Relaxed structures: I4/mmm NbGa3(001) on F-43m ZnS(100)

2 cells of NbGa3(001) on 2 of ZnS(100), with [1-10] along [001]; the film is strained by +0.5% and +0.5% in the plane and −0.2% along its normal. The learned potential PET-MAD placed the film on the substrate, for up to three pairs of terminations. DFT then relaxed up to 6 Å on each side of the interface, with the rest of the substrate held and the rest of the film rigid, and the same atoms of each slab alone.

The interface (18 Ga, 6 Nb, 14 S and 14 Zn atoms), relaxed in r2SCAN+rVV10:
52
Lattice="3.7975 3.7975 0 -3.7975 3.7975 0 0 0 43.2" pbc="T T F"
Zn 1.893 1.901 6.64
S -0.215 1.901 6.841
S 0.205 5.699 6.837
Zn -0.002 0.001 8.227
Zn -0.002 3.801 8.227
S -1.901 3.815 9.579
S 1.896 3.783 9.578
Zn -1.898 1.899 10.918
Zn 1.899 1.901 10.939
S 0 1.899 12.261
S 0 5.696 12.261
Zn 0 0 13.604
Zn 0 3.797 13.604
S -1.899 3.798 14.947
S 1.899 3.797 14.947
Zn -1.899 1.899 16.289
Zn 1.899 1.899 16.289
S 0 1.899 17.632
S 0 5.696 17.632
Zn 0 0 18.98
Zn 0 3.798 18.962
S -1.886 3.797 20.31
S 1.885 3.797 20.309
Zn 1.897 1.898 21.661
Zn 1.897 5.696 21.661
S -0.002 1.701 22.999
S -0.002 5.893 22.998
Zn -0.003 3.797 23.756
Ga -1.968 3.798 25.494
Ga 1.959 3.797 25.493
Nb -0.005 1.897 25.722
Nb -0.004 5.698 25.721
Ga 1.893 1.899 27.807
Ga -0.005 3.798 27.803
Ga 3.792 3.798 27.84
Ga 1.893 5.696 27.808
Ga -0.006 1.899 29.994
Nb -1.902 3.798 30.033
Nb 1.891 3.797 30.033
Ga -0.005 5.697 29.994
Ga 1.894 1.901 32.216
Ga -0.007 3.798 32.218
Ga 3.79 3.798 32.218
Ga 1.894 5.698 32.216
Nb -0.006 1.897 34.314
Nb -0.006 5.694 34.314
Ga -1.902 3.797 34.457
Ga 1.895 3.797 34.457
Ga 1.885 1.904 36.631
Ga -0.008 3.803 36.609
Ga 3.79 3.803 36.609
Ga 1.885 5.701 36.631

The strained slab of I4/mmm NbGa3(001) alone (18 Ga and 6 Nb atoms), relaxed in r2SCAN+rVV10:
24
Lattice="3.7975 3.7975 0 -3.7975 3.7975 0 0 0 25.6" pbc="T T F"
Ga -1.91 3.797 7.081
Ga 1.888 3.797 7.081
Nb -0.011 1.899 7.547
Nb -0.012 5.696 7.547
Ga 1.887 1.899 9.588
Ga -0.011 3.798 9.588
Ga 3.786 3.798 9.588
Ga 1.887 5.697 9.588
Ga -0.012 1.899 11.733
Ga -0.012 5.696 11.733
Nb -1.911 3.797 11.846
Nb 1.887 3.797 11.846
Ga 1.887 1.901 14.01
Ga -0.014 3.798 14.012
Ga 3.784 3.798 14.012
Ga 1.887 5.698 14.01
Nb -0.012 1.897 16.108
Nb -0.012 5.694 16.108
Ga -1.909 3.797 16.251
Ga 1.889 3.797 16.251
Ga 1.879 1.904 18.425
Ga -0.014 3.804 18.403
Ga 3.783 3.803 18.403
Ga 1.879 5.701 18.425

The interface (18 Ga, 6 Nb, 14 S and 14 Zn atoms), relaxed in r2SCAN+rVV10:
52
Lattice="3.7975 3.7975 0 -3.7975 3.7975 0 0 0 44.8" pbc="T T F"
S -0.004 1.899 6.694
Zn -0.004 0.452 8.303
Zn -0.002 3.349 8.301
S -1.901 3.801 9.565
S 1.893 3.801 9.566
Zn -1.876 5.699 10.919
Zn 1.87 5.699 10.921
S -0.003 1.899 12.247
S -0.003 5.697 12.276
Zn 0 0 13.602
Zn 0 3.797 13.602
S -1.899 3.798 14.944
S 1.899 3.797 14.944
Zn -1.899 1.899 16.287
Zn 1.899 1.899 16.287
S 0 1.899 17.63
S 0 5.696 17.63
Zn 0 0 18.972
Zn 0 3.797 18.972
S -1.899 3.826 20.303
S 1.899 3.794 20.334
Zn -1.899 1.941 21.624
Zn -1.899 5.681 21.699
S -0.043 1.898 23.015
S 0.042 5.695 23.015
Zn 0.239 3.765 24.406
Zn 3.556 3.764 24.407
S -1.9 4.392 25.363
Ga 1.898 2.73 26.266
Ga -1.9 1.967 26.829
Nb 0.17 0.297 27.208
Nb -0.173 4.094 27.208
Ga 0.016 2.23 29.258
Ga -1.9 4.085 29.316
Ga 1.898 4.133 29.294
Ga -0.018 6.028 29.259
Ga 0.003 0.345 31.436
Ga -0.005 4.142 31.436
Nb -1.9 2.238 31.517
Nb 1.898 2.25 31.498
Ga -0.003 2.24 33.689
Ga -1.899 4.14 33.687
Ga 1.898 4.14 33.687
Ga -0.003 6.037 33.689
Nb -0.001 0.339 35.786
Nb -0.002 4.136 35.786
Ga -1.898 2.239 35.928
Ga 1.9 2.239 35.928
Ga -0.003 2.245 38.08
Ga -1.908 4.143 38.102
Ga 1.89 4.143 38.102
Ga -0.003 6.043 38.08

The interface (18 Ga, 6 Nb, 14 S and 14 Zn atoms), relaxed in r2SCAN+rVV10:
52
Lattice="3.7975 3.7975 0 -3.7975 3.7975 0 0 0 44.8" pbc="T T F"
Zn 1.893 1.901 7.224
S -0.215 1.901 7.424
S 0.205 5.699 7.42
Zn -0.002 0.001 8.811
Zn -0.002 3.801 8.811
S -1.901 3.815 10.163
S 1.896 3.783 10.161
Zn -1.898 1.899 11.501
Zn 1.899 1.901 11.522
S 0 1.899 12.845
S 0 5.696 12.845
Zn 0 0 14.187
Zn 0 3.797 14.187
S -1.899 3.798 15.53
S 1.899 3.797 15.53
Zn -1.899 1.899 16.872
Zn 1.899 1.899 16.872
S 0 1.899 18.215
S 0 5.696 18.215
Zn 0 0 19.57
Zn 0 3.798 19.557
S -1.89 3.798 20.904
S 1.889 3.798 20.904
Zn -1.9 1.899 22.26
Zn 1.898 1.898 22.26
S 0 1.753 23.59
S -0.001 5.845 23.589
Zn 0.003 3.799 24.549
Ga 0.002 1.697 26.262
Ga -1.844 3.798 26.325
Ga 1.849 3.798 26.324
Ga 0.003 5.897 26.263
Nb -1.896 1.897 28.44
Ga 0.002 3.798 28.397
Nb -1.896 5.698 28.439
Ga -3.794 3.797 28.605
Ga 0.003 1.919 30.655
Ga -1.887 3.798 30.654
Ga 1.892 3.798 30.654
Ga 0.003 5.677 30.655
Nb -3.795 3.798 32.78
Nb 0.002 3.798 32.78
Ga -1.895 1.898 32.917
Ga -1.895 5.696 32.917
Ga 0.003 1.9 35.026
Ga -1.895 3.798 35.027
Ga 1.902 3.797 35.027
Ga 0.003 5.698 35.026
Nb -1.895 1.898 37.056
Nb -1.895 5.695 37.056
Ga -3.789 3.792 37.552
Ga 0.009 3.792 37.552

The strained slab of I4/mmm NbGa3(001) alone (18 Ga and 6 Nb atoms), relaxed in r2SCAN+rVV10:
24
Lattice="3.7975 3.7975 0 -3.7975 3.7975 0 0 0 25.6" pbc="T T F"
Ga 0.003 1.9 7.177
Ga -1.889 3.814 7.187
Ga 1.909 3.784 7.188
Ga 0.018 5.698 7.224
Ga 0.006 0.01 9.335
Ga 0.005 3.789 9.335
Nb -1.899 1.899 9.475
Nb -1.887 5.697 9.486
Ga 0.006 1.9 11.637
Ga -1.894 3.799 11.637
Ga 1.905 3.798 11.638
Ga 0.006 5.697 11.638
Nb -3.792 3.798 13.786
Nb 0.005 3.798 13.786
Ga -1.892 1.899 13.923
Ga -1.892 5.696 13.923
Ga 0.006 1.901 16.032
Ga -1.892 3.798 16.033
Ga 1.905 3.798 16.033
Ga 0.006 5.698 16.032
Nb -1.892 1.898 18.062
Nb -1.892 5.696 18.062
Ga -3.785 3.792 18.558
Ga 0.012 3.792 18.558
